Relaxed structures from a DFT study of an adlayer of atomic Nb on Si-terminated NbSi2(10-12)

They can include metastable forms and reference structures, such as a clean host or a free molecule. Learned potentials proposed many of the starting structures, and made any amorphous part.

A slab (Nb37Si60), relaxed in rev-vdW-DF2 with the first 45 atoms held:
97
Lattice="14.3393 0 0 -4.658 10.7008 0 0 0 25" pbc="T T F"
Si 10.837 1.617 6
Si 6.56 2.243 6.037
Si -0.275 5.184 6
Si 9.787 5.81 6.037
Si 2.952 8.751 6
Si -1.325 9.377 6.037
Si 13.782 0.504 6.487
Si 2.67 4.071 6.487
Si 5.897 7.638 6.487
Nb 8.364 0.541 6.881
Si 4.105 1.081 6.863
Nb 11.592 4.108 6.881
Si 7.332 4.648 6.863
Nb 0.479 7.674 6.881
Si 10.559 8.215 6.863
Nb 0.284 2.986 7.313
Nb 3.511 6.553 7.313
Nb 6.738 10.12 7.313
Nb 1.702 0.082 7.744
Nb 4.929 3.648 7.744
Nb 8.156 7.215 7.744
Si 9.119 3.031 7.763
Si -1.993 6.598 7.763
Si 1.234 10.165 7.763
Si 12.238 1.901 8.138
Si 1.126 5.468 8.138
Si 4.353 9.035 8.138
Si 6.803 2.023 8.588
Si 2.526 2.649 8.626
Si 10.03 5.59 8.588
Si 5.753 6.216 8.626
Si -1.082 9.157 8.588
Si 8.981 9.783 8.626
Si 9.748 0.911 9.076
Si -1.364 4.478 9.076
Si 1.863 8.045 9.076
Nb 4.331 0.947 9.47
Si 0.071 1.487 9.451
Nb 7.558 4.514 9.47
Si 3.298 5.054 9.451
Nb 10.785 8.081 9.47
Si 6.525 8.621 9.451
Nb 10.589 3.393 9.901
Nb -0.523 6.96 9.901
Nb 2.704 10.526 9.901
Nb 11.995 0.471 10.321
Nb 0.903 4.03 10.344
Nb 4.108 7.599 10.307
Si 5.121 3.425 10.359
Si 8.335 7.005 10.37
Si -2.774 10.571 10.373
Si 8.154 2.303 10.776
Si 11.396 5.862 10.769
Si 0.278 9.434 10.757
Si 2.774 2.409 11.22
Si 12.851 3.038 11.179
Si 6.002 5.97 11.207
Si 1.736 6.591 11.185
Si 9.225 9.549 11.22
Si 4.951 10.163 11.172
Si 5.726 1.236 11.677
Si 8.963 4.803 11.663
Si -2.174 8.362 11.676
Nb 0.312 1.389 12.016
Si 10.335 1.871 12.004
Nb 3.574 4.957 12.022
Si -0.762 5.413 11.999
Nb 6.762 8.53 12.001
Si 2.44 9.002 11.989
Nb 3.304 0.197 12.633
Nb 6.552 3.745 12.58
Nb 9.741 7.323 12.618
Si 12.147 0.37 12.941
Nb 8.026 0.703 12.897
Nb 11.268 4.286 12.906
Si 4.214 7.478 12.878
Nb 0.111 7.87 12.87
Si 1.213 4.019 13.069
Si 3.889 2.824 13.415
Si 7.062 6.378 13.435
Si -4.04 9.94 13.499
Si 2.001 6.348 13.815
Si -1.137 2.911 13.989
Si 5.303 10.005 14.045
Nb 5.704 1.279 14.226
Nb 8.922 4.881 14.194
Nb -2.195 8.431 14.233
Nb 1.445 1.708 14.38
Nb 7.892 8.83 14.401
Nb 2.714 9.082 14.445
Nb 10.606 1.985 14.461
Nb -0.583 5.543 14.452
Si 7.964 2.586 14.682
Si 11.181 6.154 14.716
Si 0.074 9.693 14.711
Nb 5.44 7.67 14.971
Nb 13.506 0.627 15.076

A slab (Nb37Si60), relaxed in rev-vdW-DF2 with the first 45 atoms held:
97
Lattice="14.3393 0 0 -4.658 10.7008 0 0 0 25" pbc="T T F"
Si 10.837 1.617 6
Si 6.56 2.243 6.037
Si -0.275 5.184 6
Si 9.787 5.81 6.037
Si 2.952 8.751 6
Si -1.325 9.377 6.037
Si 13.782 0.504 6.487
Si 2.67 4.071 6.487
Si 5.897 7.638 6.487
Nb 8.364 0.541 6.881
Si 4.105 1.081 6.863
Nb 11.592 4.108 6.881
Si 7.332 4.648 6.863
Nb 0.479 7.674 6.881
Si 10.559 8.215 6.863
Nb 0.284 2.986 7.313
Nb 3.511 6.553 7.313
Nb 6.738 10.12 7.313
Nb 1.702 0.082 7.744
Nb 4.929 3.648 7.744
Nb 8.156 7.215 7.744
Si 9.119 3.031 7.763
Si -1.993 6.598 7.763
Si 1.234 10.165 7.763
Si 12.238 1.901 8.138
Si 1.126 5.468 8.138
Si 4.353 9.035 8.138
Si 6.803 2.023 8.588
Si 2.526 2.649 8.626
Si 10.03 5.59 8.588
Si 5.753 6.216 8.626
Si -1.082 9.157 8.588
Si 8.981 9.783 8.626
Si 9.748 0.911 9.076
Si -1.364 4.478 9.076
Si 1.863 8.045 9.076
Nb 4.331 0.947 9.47
Si 0.071 1.487 9.451
Nb 7.558 4.514 9.47
Si 3.298 5.054 9.451
Nb 10.785 8.081 9.47
Si 6.525 8.621 9.451
Nb 10.589 3.393 9.901
Nb -0.523 6.96 9.901
Nb 2.704 10.526 9.901
Nb 12.001 0.46 10.316
Si 5.089 3.428 10.35
Nb 0.884 4.031 10.305
Si 8.333 6.983 10.344
Nb 4.109 7.617 10.335
Si -2.78 10.559 10.35
Si 8.209 2.324 10.737
Si 11.424 5.854 10.77
Si 0.295 9.416 10.786
Si 4.956 10.188 11.146
Si 2.78 2.423 11.172
Si 12.838 3.036 11.234
Si 6.004 6.02 11.214
Si 1.706 6.626 11.213
Si 9.255 9.55 11.16
Si 5.784 1.229 11.678
Si -2.186 8.459 11.734
Si 8.885 4.918 11.83
Nb 6.778 8.527 11.945
Nb 0.308 1.308 11.968
Si 10.397 1.861 11.994
Nb 3.525 4.97 12.013
Si -0.736 5.376 12.042
Si 2.444 8.998 12.028
Nb 3.378 0.255 12.514
Nb 6.478 3.81 12.538
Nb 9.736 7.381 12.542
Nb 8.103 0.802 12.884
Si 1.075 3.751 12.883
Nb 11.193 4.351 12.908
Si 12.251 0.324 13.025
Si 4.37 7.603 13.02
Nb 0.134 7.856 12.987
Si 4.01 2.853 13.367
Si 7.303 6.256 13.442
Si 9.598 9.818 13.699
Si 8.721 3.291 13.801
Si -2.382 6.697 13.874
Si 13.012 2.752 13.959
Si 5.147 9.912 14.007
Si 2.078 6.447 14.107
Nb 5.931 1.47 14.259
Nb -2.336 9.249 14.302
Nb 4.643 5.402 14.373
Nb 7.326 8.681 14.412
Nb 10.588 1.724 14.467
Nb -0.322 5.247 14.534
Nb 2.665 9.081 14.487
Nb 1.023 1.582 14.568
Si 0.193 9.875 14.61
Nb 2.383 4.014 14.998
Nb 3.351 1.225 15.288

A slab (Nb37Si60), relaxed in rev-vdW-DF2 with the first 45 atoms held:
97
Lattice="14.3393 0 0 -4.658 10.7008 0 0 0 25" pbc="T T F"
Si 10.837 1.617 6
Si 6.56 2.243 6.037
Si -0.275 5.184 6
Si 9.787 5.81 6.037
Si 2.952 8.751 6
Si -1.325 9.377 6.037
Si 13.782 0.504 6.487
Si 2.67 4.071 6.487
Si 5.897 7.638 6.487
Nb 8.364 0.541 6.881
Si 4.105 1.081 6.863
Nb 11.592 4.108 6.881
Si 7.332 4.648 6.863
Nb 0.479 7.674 6.881
Si 10.559 8.215 6.863
Nb 0.284 2.986 7.313
Nb 3.511 6.553 7.313
Nb 6.738 10.12 7.313
Nb 1.702 0.082 7.744
Nb 4.929 3.648 7.744
Nb 8.156 7.215 7.744
Si 9.119 3.031 7.763
Si -1.993 6.598 7.763
Si 1.234 10.165 7.763
Si 12.238 1.901 8.138
Si 1.126 5.468 8.138
Si 4.353 9.035 8.138
Si 6.803 2.023 8.588
Si 2.526 2.649 8.626
Si 10.03 5.59 8.588
Si 5.753 6.216 8.626
Si -1.082 9.157 8.588
Si 8.981 9.783 8.626
Si 9.748 0.911 9.076
Si -1.364 4.478 9.076
Si 1.863 8.045 9.076
Nb 4.331 0.947 9.47
Si 0.071 1.487 9.451
Nb 7.558 4.514 9.47
Si 3.298 5.054 9.451
Nb 10.785 8.081 9.47
Si 6.525 8.621 9.451
Nb 10.589 3.393 9.901
Nb -0.523 6.96 9.901
Nb 2.704 10.526 9.901
Nb 11.996 0.472 10.34
Nb 0.888 4.042 10.333
Nb 4.102 7.604 10.321
Si 5.132 3.419 10.373
Si 8.336 6.99 10.368
Si -2.762 10.565 10.373
Si 8.165 2.312 10.774
Si 11.407 5.851 10.764
Si 0.288 9.423 10.776
Si 2.79 2.438 11.22
Si 12.842 3.04 11.187
Si 6.023 5.993 11.195
Si 1.726 6.613 11.182
Si 9.237 9.576 11.192
Si 4.98 10.171 11.169
Si 5.714 1.236 11.702
Si 8.96 4.819 11.662
Si -2.169 8.399 11.668
Nb 0.322 1.392 11.988
Si 10.347 1.848 12.017
Nb 3.555 4.969 11.984
Si -0.783 5.408 11.998
Nb 6.759 8.488 12.017
Si 2.454 9.018 12.042
Nb 3.267 0.237 12.64
Nb 6.547 3.802 12.602
Nb 9.753 7.385 12.593
Nb 8.056 0.745 12.88
Nb 11.273 4.309 12.927
Nb 0.113 7.852 12.914
Si 1.111 3.926 13.031
Si 4.36 7.477 12.979
Si 12.285 0.321 13.068
Si 3.799 2.847 13.561
Si -4.273 10.008 13.595
Si 6.621 6.327 13.674
Si 13.17 2.677 14.008
Si 1.91 6.247 13.975
Si 5.346 9.666 13.971
Nb 8.835 5.012 14.158
Nb -2.239 8.542 14.198
Nb 5.749 1.295 14.273
Nb 1.443 1.641 14.328
Nb 7.999 8.522 14.335
Nb 4.278 5.3 14.448
Nb 10.479 1.907 14.512
Nb -0.671 5.423 14.46
Nb 2.605 8.983 14.537
Si 7.89 2.727 14.742
Si 11.135 6.245 14.681
Si 0.047 9.738 14.699
Nb 8.541 0.354 15.53

A slab (Nb39Si60), relaxed in rev-vdW-DF2 with the first 45 atoms held:
99
Lattice="14.3393 0 0 -4.658 10.7008 0 0 0 25" pbc="T T F"
Si 10.837 1.617 6
Si 6.56 2.243 6.037
Si -0.275 5.184 6
Si 9.787 5.81 6.037
Si 2.952 8.751 6
Si -1.325 9.377 6.037
Si 13.782 0.504 6.487
Si 2.67 4.071 6.487
Si 5.897 7.638 6.487
Nb 8.364 0.541 6.881
Si 4.105 1.081 6.863
Nb 11.592 4.108 6.881
Si 7.332 4.648 6.863
Nb 0.479 7.674 6.881
Si 10.559 8.215 6.863
Nb 0.284 2.986 7.313
Nb 3.511 6.553 7.313
Nb 6.738 10.12 7.313
Nb 1.702 0.082 7.744
Nb 4.929 3.648 7.744
Nb 8.156 7.215 7.744
Si 9.119 3.031 7.763
Si -1.993 6.598 7.763
Si 1.234 10.165 7.763
Si 12.238 1.901 8.138
Si 1.126 5.468 8.138
Si 4.353 9.035 8.138
Si 6.803 2.023 8.588
Si 2.526 2.649 8.626
Si 10.03 5.59 8.588
Si 5.753 6.216 8.626
Si -1.082 9.157 8.588
Si 8.981 9.783 8.626
Si 9.748 0.911 9.076
Si -1.364 4.478 9.076
Si 1.863 8.045 9.076
Nb 4.331 0.947 9.47
Si 0.071 1.487 9.451
Nb 7.558 4.514 9.47
Si 3.298 5.054 9.451
Nb 10.785 8.081 9.47
Si 6.525 8.621 9.451
Nb 10.589 3.393 9.901
Nb -0.523 6.96 9.901
Nb 2.704 10.526 9.901
Nb 12.001 0.465 10.325
Nb 0.889 4.032 10.325
Nb 4.116 7.599 10.325
Si 5.11 3.436 10.37
Si 8.337 7.003 10.37
Si -2.775 10.57 10.37
Si 8.17 2.296 10.759
Si 11.397 5.862 10.759
Si 0.285 9.429 10.759
Si 2.779 2.412 11.224
Si 12.844 3.032 11.184
Si 6.007 5.979 11.224
Si 1.732 6.599 11.184
Si 9.234 9.546 11.224
Si 4.959 10.166 11.184
Si 5.726 1.231 11.67
Si 8.953 4.798 11.67
Si -2.159 8.365 11.67
Nb 0.313 1.385 12.021
Si 10.339 1.863 11.996
Nb 3.541 4.952 12.021
Si -0.774 5.43 11.996
Nb 6.768 8.519 12.021
Si 2.453 8.997 11.996
Nb 3.312 0.188 12.62
Nb 6.539 3.755 12.62
Nb 9.766 7.322 12.62
Si 12.158 0.341 12.944
Nb 8.014 0.715 12.893
Si 1.045 3.908 12.944
Nb 11.241 4.281 12.893
Si 4.273 7.475 12.944
Nb 0.129 7.848 12.893
Si 3.865 2.832 13.52
Si 7.092 6.399 13.52
Si -4.02 9.966 13.52
Si -1.133 2.899 13.959
Si 2.094 6.466 13.959
Si 5.321 10.033 13.959
Nb 5.705 1.293 14.218
Nb 8.932 4.86 14.218
Nb -2.18 8.427 14.218
Nb 1.614 1.64 14.379
Nb 4.841 5.207 14.379
Nb 8.069 8.774 14.379
Nb 10.606 1.977 14.452
Nb -0.506 5.544 14.452
Nb 2.721 9.111 14.452
Si 7.974 2.564 14.726
Si 11.201 6.131 14.726
Si 0.089 9.698 14.726
Nb 13.455 0.653 15.077
Nb 2.342 4.22 15.077
Nb 5.57 7.787 15.077

A slab (Nb39Si60), relaxed in rev-vdW-DF2 with the first 45 atoms held:
99
Lattice="14.3393 0 0 -4.658 10.7008 0 0 0 25" pbc="T T F"
Si 10.837 1.617 6
Si 6.56 2.243 6.037
Si -0.275 5.184 6
Si 9.787 5.81 6.037
Si 2.952 8.751 6
Si -1.325 9.377 6.037
Si 13.782 0.504 6.487
Si 2.67 4.071 6.487
Si 5.897 7.638 6.487
Nb 8.364 0.541 6.881
Si 4.105 1.081 6.863
Nb 11.592 4.108 6.881
Si 7.332 4.648 6.863
Nb 0.479 7.674 6.881
Si 10.559 8.215 6.863
Nb 0.284 2.986 7.313
Nb 3.511 6.553 7.313
Nb 6.738 10.12 7.313
Nb 1.702 0.082 7.744
Nb 4.929 3.648 7.744
Nb 8.156 7.215 7.744
Si 9.119 3.031 7.763
Si -1.993 6.598 7.763
Si 1.234 10.165 7.763
Si 12.238 1.901 8.138
Si 1.126 5.468 8.138
Si 4.353 9.035 8.138
Si 6.803 2.023 8.588
Si 2.526 2.649 8.626
Si 10.03 5.59 8.588
Si 5.753 6.216 8.626
Si -1.082 9.157 8.588
Si 8.981 9.783 8.626
Si 9.748 0.911 9.076
Si -1.364 4.478 9.076
Si 1.863 8.045 9.076
Nb 4.331 0.947 9.47
Si 0.071 1.487 9.451
Nb 7.558 4.514 9.47
Si 3.298 5.054 9.451
Nb 10.785 8.081 9.47
Si 6.525 8.621 9.451
Nb 10.589 3.393 9.901
Nb -0.523 6.96 9.901
Nb 2.704 10.526 9.901
Nb 11.998 0.465 10.322
Nb 0.891 4.046 10.317
Nb 4.114 7.592 10.329
Si 5.109 3.429 10.357
Si 8.341 6.995 10.377
Si -2.771 10.561 10.372
Si 8.173 2.281 10.754
Si 11.385 5.882 10.765
Si 0.284 9.433 10.764
Si 12.849 3.038 11.141
Si 2.785 2.419 11.195
Si 6.014 5.983 11.236
Si 1.731 6.593 11.188
Si 9.22 9.545 11.236
Si 4.96 10.156 11.178
Si 5.729 1.223 11.669
Si 8.968 4.795 11.691
Si -2.171 8.384 11.67
Nb 0.304 1.396 12.011
Si 10.339 1.885 12.032
Nb 3.543 4.937 12.019
Si -0.775 5.449 12.02
Nb 6.761 8.508 12.024
Si 2.456 8.995 11.995
Nb 3.294 0.212 12.615
Nb 6.545 3.734 12.568
Nb 9.756 7.336 12.63
Si 12.203 0.407 12.946
Nb 8.029 0.704 12.907
Si 1.057 3.93 12.923
Nb 11.294 4.31 12.873
Nb 0.129 7.885 12.881
Si 4.252 7.425 12.962
Si 3.805 2.773 13.487
Si 7.228 6.409 13.535
Si -4.117 9.972 13.544
Si 2.079 6.451 13.94
Si 13.198 2.545 13.963
Si 5.262 9.958 14.009
Nb 5.687 1.3 14.212
Nb -2.181 8.5 14.214
Nb 9.016 4.781 14.283
Nb 4.994 5.085 14.322
Nb 1.5 1.68 14.38
Nb 7.819 8.949 14.435
Nb 10.494 1.919 14.538
Nb -0.59 5.488 14.513
Nb 2.695 9.073 14.453
Si 7.882 2.582 14.738
Si 0.084 9.713 14.739
Si 11.11 6.262 14.758
Nb 2.372 4.19 15.032
Nb 5.604 7.675 15.076
Nb 11.865 3.957 15.577

A slab (Nb41Si60), relaxed in rev-vdW-DF2 with the first 45 atoms held:
101
Lattice="14.3393 0 0 -4.658 10.7008 0 0 0 25" pbc="T T F"
Si 10.837 1.617 6
Si 6.56 2.243 6.037
Si -0.275 5.184 6
Si 9.787 5.81 6.037
Si 2.952 8.751 6
Si -1.325 9.377 6.037
Si 13.782 0.504 6.487
Si 2.67 4.071 6.487
Si 5.897 7.638 6.487
Nb 8.364 0.541 6.881
Si 4.105 1.081 6.863
Nb 11.592 4.108 6.881
Si 7.332 4.648 6.863
Nb 0.479 7.674 6.881
Si 10.559 8.215 6.863
Nb 0.284 2.986 7.313
Nb 3.511 6.553 7.313
Nb 6.738 10.12 7.313
Nb 1.702 0.082 7.744
Nb 4.929 3.648 7.744
Nb 8.156 7.215 7.744
Si 9.119 3.031 7.763
Si -1.993 6.598 7.763
Si 1.234 10.165 7.763
Si 12.238 1.901 8.138
Si 1.126 5.468 8.138
Si 4.353 9.035 8.138
Si 6.803 2.023 8.588
Si 2.526 2.649 8.626
Si 10.03 5.59 8.588
Si 5.753 6.216 8.626
Si -1.082 9.157 8.588
Si 8.981 9.783 8.626
Si 9.748 0.911 9.076
Si -1.364 4.478 9.076
Si 1.863 8.045 9.076
Nb 4.331 0.947 9.47
Si 0.071 1.487 9.451
Nb 7.558 4.514 9.47
Si 3.298 5.054 9.451
Nb 10.785 8.081 9.47
Si 6.525 8.621 9.451
Nb 10.589 3.393 9.901
Nb -0.523 6.96 9.901
Nb 2.704 10.526 9.901
Nb 11.977 0.48 10.339
Si 8.318 7.003 10.344
Nb 4.132 7.598 10.298
Si 5.104 3.44 10.372
Nb 0.872 4.024 10.355
Si -2.787 10.56 10.354
Si 11.431 5.845 10.728
Si 0.327 9.439 10.718
Si 8.163 2.304 10.756
Si 9.246 9.578 11.112
Si 2.773 2.436 11.188
Si 12.838 3.036 11.199
Si 6.048 6.005 11.172
Si 1.746 6.554 11.191
Si 4.982 10.162 11.24
Si 9.001 4.845 11.624
Si 5.667 1.354 11.72
Si -2.164 8.48 11.691
Nb 0.303 1.335 11.987
Si 10.271 1.912 12.011
Nb 3.545 4.887 12.049
Si -0.786 5.466 12.011
Si 2.502 8.938 12.042
Nb 6.838 8.521 12.129
Nb 9.819 7.358 12.428
Nb 3.307 0.277 12.526
Nb 6.633 3.795 12.524
Si 4.398 7.399 12.828
Nb 0.139 7.888 12.802
Nb 7.97 0.755 12.871
Nb 11.275 4.372 12.932
Si 12.136 0.478 13.024
Si 0.99 3.85 13.107
Si 6.79 6.206 13.546
Si 9.599 9.766 13.546
Si 3.112 2.736 13.832
Si 0.861 10.123 13.881
Si 13.066 2.712 14.04
Si 5.328 10.098 13.953
Si 1.779 6.177 14.059
Nb 8.949 4.95 14.174
Nb 5.494 1.925 14.334
Nb -2.35 8.752 14.257
Nb 1.025 1.255 14.48
Nb 10.466 2.016 14.494
Nb 4.346 5.407 14.504
Nb -0.773 5.5 14.501
Nb 2.858 8.548 14.639
Si 7.936 2.728 14.727
Nb 8.59 7.652 14.727
Si 11.015 6.403 14.757
Nb 5.551 7.846 15.046
Nb 3.443 0.359 15.36
Nb 7.954 0.335 15.527
Nb 0.131 8.068 15.545
Nb 1.029 10.232 16.443

A slab (Nb41Si60), relaxed in rev-vdW-DF2 with the first 45 atoms held:
101
Lattice="14.3393 0 0 -4.658 10.7008 0 0 0 25" pbc="T T F"
Si 10.837 1.617 6
Si 6.56 2.243 6.037
Si -0.275 5.184 6
Si 9.787 5.81 6.037
Si 2.952 8.751 6
Si -1.325 9.377 6.037
Si 13.782 0.504 6.487
Si 2.67 4.071 6.487
Si 5.897 7.638 6.487
Nb 8.364 0.541 6.881
Si 4.105 1.081 6.863
Nb 11.592 4.108 6.881
Si 7.332 4.648 6.863
Nb 0.479 7.674 6.881
Si 10.559 8.215 6.863
Nb 0.284 2.986 7.313
Nb 3.511 6.553 7.313
Nb 6.738 10.12 7.313
Nb 1.702 0.082 7.744
Nb 4.929 3.648 7.744
Nb 8.156 7.215 7.744
Si 9.119 3.031 7.763
Si -1.993 6.598 7.763
Si 1.234 10.165 7.763
Si 12.238 1.901 8.138
Si 1.126 5.468 8.138
Si 4.353 9.035 8.138
Si 6.803 2.023 8.588
Si 2.526 2.649 8.626
Si 10.03 5.59 8.588
Si 5.753 6.216 8.626
Si -1.082 9.157 8.588
Si 8.981 9.783 8.626
Si 9.748 0.911 9.076
Si -1.364 4.478 9.076
Si 1.863 8.045 9.076
Nb 4.331 0.947 9.47
Si 0.071 1.487 9.451
Nb 7.558 4.514 9.47
Si 3.298 5.054 9.451
Nb 10.785 8.081 9.47
Si 6.525 8.621 9.451
Nb 10.589 3.393 9.901
Nb -0.523 6.96 9.901
Nb 2.704 10.526 9.901
Nb 11.977 0.48 10.34
Si 8.318 7.003 10.344
Nb 4.132 7.598 10.298
Si 5.105 3.44 10.373
Nb 0.872 4.024 10.355
Si -2.786 10.56 10.353
Si 11.431 5.845 10.728
Si 0.327 9.439 10.718
Si 8.163 2.304 10.756
Si 9.247 9.578 11.112
Si 2.774 2.436 11.188
Si 12.838 3.035 11.2
Si 6.048 6.006 11.172
Si 1.747 6.554 11.191
Si 4.981 10.162 11.24
Si 9.001 4.844 11.625
Si 5.667 1.353 11.721
Si -2.163 8.48 11.691
Nb 0.305 1.336 11.987
Si 10.271 1.912 12.011
Nb 3.545 4.888 12.049
Si -0.786 5.466 12.012
Si 2.503 8.938 12.043
Nb 6.839 8.522 12.128
Nb 9.82 7.358 12.429
Nb 3.307 0.276 12.526
Nb 6.632 3.796 12.525
Si 4.399 7.399 12.828
Nb 0.139 7.888 12.802
Nb 7.97 0.756 12.87
Nb 11.275 4.372 12.932
Si 12.137 0.477 13.025
Si 0.991 3.85 13.107
Si 6.791 6.208 13.545
Si 9.604 9.766 13.545
Si 3.114 2.736 13.829
Si 0.864 10.123 13.879
Si 13.067 2.713 14.042
Si 5.328 10.098 13.951
Si 1.781 6.176 14.058
Nb 8.949 4.951 14.175
Nb 5.496 1.924 14.337
Nb -2.348 8.748 14.258
Nb 1.023 1.257 14.479
Nb 10.467 2.015 14.493
Nb 4.349 5.405 14.503
Nb -0.771 5.5 14.502
Nb 2.859 8.547 14.639
Si 7.938 2.728 14.729
Nb 8.591 7.654 14.726
Si 11.015 6.402 14.757
Nb 5.553 7.848 15.046
Nb 3.444 0.357 15.359
Nb 7.954 0.335 15.527
Nb 0.131 8.068 15.544
Nb 1.029 10.232 16.442

A slab (Nb41Si60), relaxed in rev-vdW-DF2 with the first 45 atoms held:
101
Lattice="14.3393 0 0 -4.658 10.7008 0 0 0 25" pbc="T T F"
Si 10.837 1.617 6
Si 6.56 2.243 6.037
Si -0.275 5.184 6
Si 9.787 5.81 6.037
Si 2.952 8.751 6
Si -1.325 9.377 6.037
Si 13.782 0.504 6.487
Si 2.67 4.071 6.487
Si 5.897 7.638 6.487
Nb 8.364 0.541 6.881
Si 4.105 1.081 6.863
Nb 11.592 4.108 6.881
Si 7.332 4.648 6.863
Nb 0.479 7.674 6.881
Si 10.559 8.215 6.863
Nb 0.284 2.986 7.313
Nb 3.511 6.553 7.313
Nb 6.738 10.12 7.313
Nb 1.702 0.082 7.744
Nb 4.929 3.648 7.744
Nb 8.156 7.215 7.744
Si 9.119 3.031 7.763
Si -1.993 6.598 7.763
Si 1.234 10.165 7.763
Si 12.238 1.901 8.138
Si 1.126 5.468 8.138
Si 4.353 9.035 8.138
Si 6.803 2.023 8.588
Si 2.526 2.649 8.626
Si 10.03 5.59 8.588
Si 5.753 6.216 8.626
Si -1.082 9.157 8.588
Si 8.981 9.783 8.626
Si 9.748 0.911 9.076
Si -1.364 4.478 9.076
Si 1.863 8.045 9.076
Nb 4.331 0.947 9.47
Si 0.071 1.487 9.451
Nb 7.558 4.514 9.47
Si 3.298 5.054 9.451
Nb 10.785 8.081 9.47
Si 6.525 8.621 9.451
Nb 10.589 3.393 9.901
Nb -0.523 6.96 9.901
Nb 2.704 10.526 9.901
Nb 12 0.476 10.34
Si 5.088 3.484 10.33
Nb 4.112 7.571 10.278
Nb 0.896 4.038 10.36
Si 8.346 7.001 10.381
Si -2.798 10.54 10.357
Si 0.314 9.414 10.668
Si 8.221 2.274 10.759
Si 11.395 5.88 10.765
Si 2.778 2.442 11.136
Si 12.856 3.041 11.192
Si 6.034 6.008 11.191
Si 1.722 6.532 11.197
Si 9.248 9.559 11.22
Si 4.969 10.208 11.206
Si 5.767 1.395 11.641
Si 8.957 4.841 11.653
Si -2.219 8.379 11.715
Si 2.55 8.868 11.931
Si 10.372 1.888 12.038
Si -0.783 5.444 12.043
Nb 6.765 8.505 12
Nb 0.324 1.344 12.056
Nb 3.599 4.977 12.1
Nb 3.337 0.233 12.5
Nb 6.587 3.775 12.473
Nb 9.708 7.352 12.64
Si 4.393 7.579 12.838
Nb 0.121 7.935 12.831
Nb 11.232 4.333 12.876
Nb 8.061 0.771 12.96
Si 1.028 3.782 13.043
Si 12.286 0.295 13.058
Si 1.076 10.23 13.213
Si 3.723 2.784 13.361
Si 6.637 6.345 13.659
Si 9.965 9.926 13.656
Si 13.121 2.579 13.885
Si 1.848 6.365 13.891
Si 5.231 9.733 14.088
Nb 8.85 4.976 14.198
Nb -2.226 8.513 14.312
Nb 1.907 1.248 14.433
Nb 7.709 8.668 14.404
Nb 5.555 1.571 14.478
Nb 10.435 1.87 14.541
Nb 2.628 8.825 14.54
Nb -0.645 5.338 14.564
Si 7.845 2.719 14.786
Nb 5.442 4.269 14.845
Si 11.052 6.232 14.829
Nb 2.545 4.228 15.064
Nb 4.147 6.522 15.055
Nb -0.213 9.839 15.385
Nb 11.638 3.825 15.56
Nb 0.287 7.536 15.766

A slab (Nb43Si60), relaxed in rev-vdW-DF2 with the first 45 atoms held:
103
Lattice="14.3393 0 0 -4.658 10.7008 0 0 0 25" pbc="T T F"
Si 10.837 1.617 6
Si 6.56 2.243 6.037
Si -0.275 5.184 6
Si 9.787 5.81 6.037
Si 2.952 8.751 6
Si -1.325 9.377 6.037
Si 13.782 0.504 6.487
Si 2.67 4.071 6.487
Si 5.897 7.638 6.487
Nb 8.364 0.541 6.881
Si 4.105 1.081 6.863
Nb 11.592 4.108 6.881
Si 7.332 4.648 6.863
Nb 0.479 7.674 6.881
Si 10.559 8.215 6.863
Nb 0.284 2.986 7.313
Nb 3.511 6.553 7.313
Nb 6.738 10.12 7.313
Nb 1.702 0.082 7.744
Nb 4.929 3.648 7.744
Nb 8.156 7.215 7.744
Si 9.119 3.031 7.763
Si -1.993 6.598 7.763
Si 1.234 10.165 7.763
Si 12.238 1.901 8.138
Si 1.126 5.468 8.138
Si 4.353 9.035 8.138
Si 6.803 2.023 8.588
Si 2.526 2.649 8.626
Si 10.03 5.59 8.588
Si 5.753 6.216 8.626
Si -1.082 9.157 8.588
Si 8.981 9.783 8.626
Si 9.748 0.911 9.076
Si -1.364 4.478 9.076
Si 1.863 8.045 9.076
Nb 4.331 0.947 9.47
Si 0.071 1.487 9.451
Nb 7.558 4.514 9.47
Si 3.298 5.054 9.451
Nb 10.785 8.081 9.47
Si 6.525 8.621 9.451
Nb 10.589 3.393 9.901
Nb -0.523 6.96 9.901
Nb 2.704 10.526 9.901
Nb 11.997 0.462 10.326
Nb 0.892 4.021 10.322
Nb 4.116 7.59 10.335
Si -2.793 10.533 10.35
Si 5.102 3.415 10.365
Si 8.341 7.005 10.382
Si 8.188 2.296 10.734
Si 0.29 9.441 10.738
Si 11.395 5.9 10.756
Si 2.803 2.415 11.185
Si 12.841 3.029 11.156
Si 6.02 5.989 11.22
Si 1.764 6.56 11.167
Si 9.215 9.543 11.218
Si 4.945 10.159 11.175
Si 5.734 1.252 11.697
Si 8.968 4.827 11.686
Si -2.213 8.394 11.745
Nb 0.312 1.381 11.987
Si 10.339 1.911 12.034
Si -0.754 5.417 12.024
Nb 6.753 8.519 12.031
Si 2.481 8.992 11.998
Nb 3.552 4.885 12.058
Nb 3.283 0.208 12.526
Nb 6.581 3.774 12.526
Nb 9.727 7.356 12.642
Nb 0.122 7.818 12.763
Nb 8.079 0.79 12.877
Si 1.092 3.888 12.932
Nb 11.279 4.35 12.853
Si 12.177 0.386 12.97
Si 4.28 7.318 12.964
Si -4.005 9.944 13.446
Si 7.173 6.409 13.522
Si 3.685 2.618 13.551
Si 13.065 2.61 13.869
Si 2.043 6.426 14.029
Si 0.302 9.81 14.161
Si 5.272 10.044 14.228
Nb 9.081 4.931 14.298
Nb 5.828 1.409 14.364
Nb 5.062 4.895 14.358
Nb -2.06 8.635 14.425
Nb 7.806 8.934 14.445
Nb 2.755 8.996 14.528
Nb 1.214 1.727 14.562
Nb 10.424 1.959 14.557
Nb -0.527 5.411 14.557
Si 11.213 6.329 14.722
Si 7.888 2.809 14.78
Nb 2.374 4.122 15.097
Nb 5.54 7.673 15.081
Nb 3.444 0.623 15.577
Nb 11.8 3.994 15.6
Nb 0.347 7.804 15.74
Nb 8.096 0.508 15.909
Nb 1.101 10.237 16.566
